Relaxed structures: P6/mmm SrPd5(0001) on I4/mmm Y2BiO2(001)

3 cells of SrPd5(0001) on 5 of Y2BiO2(001), with [11-20] along [1-10]; the film is strained by +1.2% and −2.6% in the plane and +0.8% along its normal. The learned potential PET-MAD placed the film on the substrate, for up to three pairs of terminations. DFT then relaxed up to 6 Å on each side of the interface, with the rest of the substrate held and the rest of the film rigid, and the same atoms of each slab alone.

The strained slab of P6/mmm SrPd5(0001) alone (45 Pd and 9 Sr atoms), relaxed in r2SCAN+rVV10:
54
Lattice="3.8552 3.8552 0 -11.5655 7.7103 0 0 0 25.6" pbc="T T F"
Pd -1.612 2.027 7.306
Pd -2.897 7.168 7.306
Pd -8.037 8.453 7.306
Pd 0.956 1.378 7.355
Pd 2.878 3.31 7.361
Pd -2.261 4.596 7.362
Pd -7.402 5.881 7.361
Pd -0.329 6.519 7.353
Pd -5.469 7.804 7.354
Sr 0.311 3.951 9.366
Sr -4.829 5.237 9.364
Sr -6.114 10.377 9.367
Pd -0.558 0.972 9.528
Pd -2.675 3.073 9.528
Pd -1.842 6.114 9.528
Pd -6.983 7.398 9.528
Pd -3.958 8.216 9.528
Pd -9.099 9.5 9.529
Pd 0.954 1.381 11.691
Pd -1.616 2.023 11.708
Pd 2.881 3.308 11.689
Pd -2.258 4.594 11.688
Pd -7.398 5.879 11.689
Pd -0.331 6.521 11.692
Pd -2.901 7.164 11.708
Pd -5.471 7.807 11.692
Pd -8.041 8.449 11.708
Sr 0.311 3.95 13.828
Sr -4.83 5.235 13.828
Sr -6.115 10.375 13.828
Pd -0.544 0.951 13.896
Pd -2.688 3.094 13.895
Pd -1.829 6.091 13.896
Pd -6.97 7.376 13.896
Pd -3.973 8.234 13.895
Pd -9.113 9.519 13.895
Pd 0.955 1.38 16.087
Pd -1.617 2.023 16.081
Pd 2.883 3.308 16.086
Pd -2.257 4.593 16.086
Pd -7.398 5.879 16.086
Pd -0.331 6.52 16.087
Pd -2.902 7.163 16.081
Pd -5.471 7.805 16.087
Pd -8.042 8.448 16.081
Sr 0.311 3.955 18.013
Sr -4.829 5.24 18.013
Sr -6.114 10.38 18.013
Pd -0.564 0.977 18.31
Pd -2.668 3.079 18.309
Pd -1.849 6.117 18.31
Pd -6.989 7.402 18.31
Pd -3.953 8.219 18.309
Pd -9.094 9.504 18.309

The interface (10 Bi, 20 O, 45 Pd, 9 Sr and 20 Y atoms), relaxed in r2SCAN+rVV10:
104
Lattice="3.8552 3.8552 0 -11.5655 7.7103 0 0 0 38.4" pbc="T T F"
Y -1.931 1.931 7.307
Y 1.924 1.931 7.307
Y -5.786 5.787 7.307
Y -1.931 5.787 7.307
Y -5.786 9.642 7.307
O -0.004 1.931 8.275
O -5.785 3.858 8.278
O -1.929 3.858 8.278
O 1.926 3.858 8.278
O -7.714 5.787 8.275
O -3.859 5.786 8.275
O -0.004 5.786 8.275
O -9.64 7.713 8.278
O -5.785 7.713 8.278
O -7.714 9.642 8.275
Y -3.86 3.856 9.503
Y -0.005 3.856 9.503
Y 3.85 3.856 9.503
Y -7.715 7.712 9.503
Y -3.86 7.712 9.503
Bi -1.928 1.928 11.565
Bi 1.928 1.928 11.565
Bi -5.783 5.783 11.565
Bi -1.928 5.783 11.565
Bi -5.783 9.638 11.565
Y -3.867 3.862 13.581
Y 0.054 3.806 13.659
Y -3.901 7.751 13.697
Y -7.659 11.514 13.844
Y -7.746 7.745 13.866
O -1.923 3.844 14.669
O -5.786 3.875 14.723
O -3.881 5.779 14.724
O 0.011 5.777 14.672
O 0.04 1.909 14.87
O 1.949 3.82 14.878
O -7.717 5.791 14.897
O -5.794 7.714 14.897
O -9.639 7.715 15.084
O -7.716 9.639 15.082
Y -1.926 5.776 15.719
Y -1.957 1.966 15.807
Y -5.742 5.737 15.901
Y 1.876 1.976 16.095
Y -5.725 9.578 16.085
Bi -0.218 4.094 17.836
Bi -3.783 3.669 17.995
Bi -3.554 7.382 18.008
Bi -7.49 7.555 18.655
Bi -0.813 0.862 18.879
Pd -5.505 9.435 18.963
Pd -9.923 8.082 19.844
Pd -7.975 9.959 19.91
Pd 0.991 3.042 20.007
Pd -1.779 3.404 20.008
Pd -6.935 5.101 20.116
Pd -0.049 5.626 20.112
Pd -5.097 7.017 20.163
Pd -4.362 4.481 20.355
Pd 1.882 1.885 22.202
Pd -6.583 10.536 22.172
Pd -3.203 3.201 22.322
Pd -0.287 4.004 22.251
Sr -2.391 6.245 22.282
Pd -4.509 8.438 22.318
Sr -1.124 1.03 22.439
Pd -5.521 5.512 22.392
Sr -7.544 7.611 22.453
Pd 0.82 3.012 24.472
Pd -1.754 3.648 24.516
Pd -4.33 4.314 24.488
Pd 0.157 5.574 24.491
Pd -4.959 6.912 24.538
Pd -10.114 8.173 24.483
Pd -5.622 9.48 24.491
Pd -8.179 10.105 24.451
Pd -6.909 4.977 24.554
Sr -1.119 1.101 26.635
Sr -2.405 6.241 26.635
Sr -7.545 7.527 26.635
Pd 1.881 1.957 26.703
Pd -3.259 3.243 26.703
Pd -0.262 4.1 26.702
Pd -5.403 5.385 26.702
Pd -4.544 8.383 26.703
Pd -6.688 10.526 26.702
Pd 0.808 3.029 28.888
Pd -1.76 3.671 28.894
Pd -4.332 4.314 28.888
Pd -6.901 4.956 28.894
Pd 0.168 5.6 28.894
Pd -4.972 6.885 28.894
Pd -10.113 8.17 28.894
Pd -5.617 9.455 28.888
Pd -8.186 10.097 28.894
Sr -1.119 1.106 30.82
Sr -2.404 6.246 30.82
Sr -7.544 7.531 30.82
Pd 1.861 1.983 31.117
Pd -3.279 3.268 31.117
Pd -0.243 4.085 31.116
Pd -5.383 5.37 31.116
Pd -4.564 8.409 31.117
Pd -6.668 10.511 31.116

The interface (10 Bi, 20 O, 45 Pd, 9 Sr and 20 Y atoms), relaxed in r2SCAN+rVV10:
104
Lattice="3.8552 3.8552 0 -11.5655 7.7103 0 0 0 38.4" pbc="T T F"
Bi -3.863 3.854 6.781
Bi -0.008 3.854 6.781
Bi 3.848 3.854 6.781
Bi -7.718 7.71 6.781
Bi -3.863 7.71 6.781
Y -1.938 1.928 9.245
Y 1.917 1.928 9.245
Y -5.793 5.783 9.245
Y -1.938 5.783 9.245
Y -5.793 9.638 9.245
O -0.009 1.929 10.364
O -1.936 3.856 10.364
O 1.919 3.856 10.364
O -7.719 5.784 10.364
O -3.864 5.784 10.364
O -0.008 5.784 10.364
O -9.646 7.711 10.364
O -5.791 7.711 10.364
O -1.936 7.711 10.364
O -7.719 9.639 10.364
Y -3.866 3.858 11.452
Y -0.01 3.858 11.452
Y 3.845 3.858 11.452
Y -7.721 7.713 11.452
Y -3.866 7.713 11.452
Bi -1.928 1.928 13.661
Bi 1.928 1.928 13.661
Bi -5.783 5.783 13.661
Bi -1.928 5.783 13.661
Bi -5.783 9.638 13.661
Y -0.054 3.84 15.919
Y -3.805 3.88 15.918
Y -7.715 7.711 15.922
Y -3.8 7.791 15.876
Y -7.776 11.491 15.872
O -0.067 1.862 16.937
O -3.795 5.855 16.943
O -9.69 7.665 16.932
O -5.741 7.76 16.936
O 1.871 3.796 17.014
O -5.731 3.921 17.009
O -0.001 5.788 16.979
O -1.93 3.859 17.147
O -7.682 5.813 17.096
O -7.75 9.612 17.089
Y -1.953 1.846 18.103
Y 1.807 1.829 18.052
Y -5.673 5.884 18.055
Y -1.903 5.873 18.1
Y -5.792 9.642 18.118
Pd 0.286 1.85 20.523
Pd 0.881 4.664 20.539
Pd -4.2 5.896 20.533
Pd -9.141 7.581 20.47
Pd -6.351 7.871 20.468
Pd -0.978 6.933 20.55
Sr -1.97 3.866 21.345
Sr -7.216 5.046 21.276
Sr -8.276 10.41 21.275
Pd -10.295 8.389 22.85
Pd -5.82 9.654 22.824
Pd -1.314 1.318 22.859
Pd 0.638 3.233 22.915
Pd -4.571 4.508 22.921
Pd -0.039 5.797 22.882
Pd -2.619 6.422 22.865
Pd -5.201 7.064 22.851
Pd -7.748 7.727 22.881
Pd 0.171 1.71 25.099
Pd 1.041 4.738 25.107
Pd -4.104 6.033 25.101
Pd -1.12 6.853 25.108
Pd -9.26 7.288 25.088
Pd -6.24 8.164 25.089
Sr -1.968 3.868 25.279
Sr -7.103 5.165 25.256
Sr -8.395 10.286 25.257
Pd -1.324 1.299 27.318
Pd 0.605 3.228 27.317
Pd -4.535 4.513 27.317
Pd -0.04 5.797 27.309
Pd -2.609 6.439 27.318
Pd -5.181 7.082 27.309
Pd -7.749 7.724 27.318
Pd -10.321 8.367 27.309
Pd -5.82 9.653 27.317
Pd 0.188 1.725 29.493
Pd 1.026 4.741 29.494
Pd -4.114 6.027 29.494
Pd -1.097 6.865 29.493
Pd -9.255 7.312 29.494
Pd -6.238 8.15 29.493
Sr -1.964 3.876 29.572
Sr -7.104 5.161 29.572
Sr -8.389 10.301 29.572
Pd -1.327 1.311 31.691
Pd 0.608 3.231 31.689
Pd -4.532 4.516 31.689
Pd -0.045 5.799 31.727
Pd -2.612 6.451 31.691
Pd -5.186 7.084 31.727
Pd -7.752 7.736 31.691
Pd -10.326 8.369 31.727
Pd -5.817 9.656 31.689

The strained slab of P6/mmm SrPd5(0001) alone (45 Pd and 9 Sr atoms), relaxed in r2SCAN+rVV10:
54
Lattice="3.8552 3.8552 0 -11.5655 7.7103 0 0 0 25.6" pbc="T T F"
Pd 0.192 1.705 7.261
Pd 1.011 4.745 7.26
Pd -4.129 6.03 7.26
Pd -1.093 6.845 7.261
Pd -9.27 7.316 7.26
Pd -6.233 8.13 7.261
Sr -1.969 3.867 7.574
Sr -7.109 5.153 7.574
Sr -8.394 10.293 7.574
Pd -1.326 1.295 9.5
Pd 0.602 3.223 9.502
Pd -4.538 4.508 9.502
Pd -0.041 5.793 9.512
Pd -2.611 6.435 9.5
Pd -5.182 7.078 9.512
Pd -7.752 7.721 9.5
Pd -10.322 8.363 9.512
Pd -5.823 9.648 9.502
Pd 0.168 1.723 11.702
Pd 1.033 4.721 11.702
Pd -4.107 6.006 11.702
Pd -1.117 6.863 11.702
Pd -9.247 7.291 11.702
Pd -6.257 8.149 11.702
Sr -1.97 3.864 11.768
Sr -7.11 5.15 11.768
Sr -8.395 10.29 11.768
Pd -1.326 1.292 13.902
Pd 0.603 3.221 13.901
Pd -4.538 4.506 13.901
Pd -0.043 5.79 13.893
Pd -2.611 6.432 13.902
Pd -5.183 7.075 13.893
Pd -7.752 7.717 13.902
Pd -10.323 8.36 13.893
Pd -5.823 9.646 13.901
Pd 0.185 1.718 16.076
Pd 1.023 4.734 16.078
Pd -4.117 6.019 16.078
Pd -1.1 6.858 16.076
Pd -9.257 7.305 16.078
Pd -6.24 8.143 16.076
Sr -1.967 3.869 16.155
Sr -7.107 5.154 16.155
Sr -8.392 10.294 16.155
Pd -1.329 1.304 18.274
Pd 0.605 3.224 18.273
Pd -4.535 4.509 18.273
Pd -0.048 5.792 18.311
Pd -2.614 6.444 18.274
Pd -5.188 7.077 18.311
Pd -7.755 7.729 18.274
Pd -10.329 8.362 18.311
Pd -5.82 9.649 18.273
